Relaxed structures: GaAs0.3125P0.6875/In0.1875Al0.6875Ga0.125P on GaAs(001)

Each layer is strained to the substrate's lattice, and an alloy is one quasirandom cell.

A superlattice of the two layers (Al17As9Ga26In5P39), relaxed in r2SCAN:
96
Lattice="7.9917 0 0 0 7.9917 0 0 0 32.3484" pbc="T T T"
Ga 4.05 7.979 0.629
Ga 7.936 7.989 0.634
Ga 4.013 4.011 0.705
Ga 7.974 3.999 0.686
As 2.004 0.01 1.978
P 2 3.986 1.994
P 5.993 4.006 2.025
P 5.987 7.982 1.991
Ga 5.953 1.988 3.316
Ga 1.999 5.95 3.325
Ga 5.994 6.004 3.308
Ga 2.044 2.041 3.36
P 4.012 1.997 4.703
As 7.98 1.994 4.701
As 4.004 5.994 4.714
As 7.984 5.997 4.714
Ga 0.001 0.005 6.118
Ga 3.997 0.045 6.08
Ga 4.048 3.949 6.061
Ga 7.941 3.99 6.092
P 2.004 0.009 7.417
P 5.99 0.007 7.412
As 2.004 3.988 7.425
P 5.988 3.988 7.424
Ga 5.997 1.996 8.733
Ga 5.99 5.995 8.725
Ga 1.996 1.948 8.779
Ga 2.003 6.044 8.771
P 4.01 1.985 10.049
P 7.979 1.991 10.065
P 4.011 6.006 10.053
P 7.978 6 10.068
Ga 3.997 3.992 11.336
Ga 4.048 0.002 11.366
Ga 7.939 0.009 11.382
Ga 0 3.986 11.383
As 2.008 0.007 12.724
P 5.984 0.013 12.729
P 2.028 3.986 12.676
P 5.966 3.981 12.665
Ga 5.934 2.022 14.04
Ga 2.026 5.929 14.037
Ga 5.97 5.969 13.971
Ga 2.063 2.06 14.075
As 7.966 5.881 15.349
As 7.986 2.107 15.38
As 4.028 5.984 15.446
P 4.007 2.012 15.467
Al 4.015 0.033 16.82
Al 4.022 3.967 16.838
In 7.972 7.978 16.843
Al 7.964 4.007 16.879
P 2.007 4.088 18.121
P 5.983 3.978 18.223
P 2.105 7.901 18.194
P 5.887 0.019 18.279
Al 5.968 5.987 19.535
In 2.012 2.013 19.581
Al 5.976 2.004 19.595
Al 2.024 5.981 19.556
P 7.973 5.992 20.841
P 4.013 5.982 20.888
P 4.09 2.002 21.017
P 7.896 1.993 20.983
Al 4.026 4.028 22.24
Al 7.955 4.03 22.228
Ga 7.955 7.949 22.235
Al 4.025 7.953 22.244
P 2.002 4.093 23.468
P 1.994 7.897 23.498
P 5.982 4.008 23.583
P 5.991 7.979 23.611
In 2.015 2.011 24.908
Al 5.98 2.013 24.916
Ga 2.01 5.982 24.892
Al 5.982 5.979 24.905
P 7.984 5.9 26.169
P 4.008 5.997 26.248
P 7.893 2.093 26.285
P 4.096 1.994 26.366
Al 4.023 4.032 27.616
Al 7.964 4.034 27.617
Al 4.029 7.956 27.633
In 7.955 7.955 27.637
P 1.998 4.103 28.878
P 5.993 4.025 28.983
P 2.097 7.889 28.979
P 5.889 7.976 29.102
In 2.015 2.025 30.331
Al 5.975 2.034 30.33
Al 2.013 5.971 30.344
Al 5.98 5.967 30.369
P 7.891 2.013 31.714
P 0 5.98 31.664
P 3.996 5.962 31.683
P 4.098 2.03 31.751
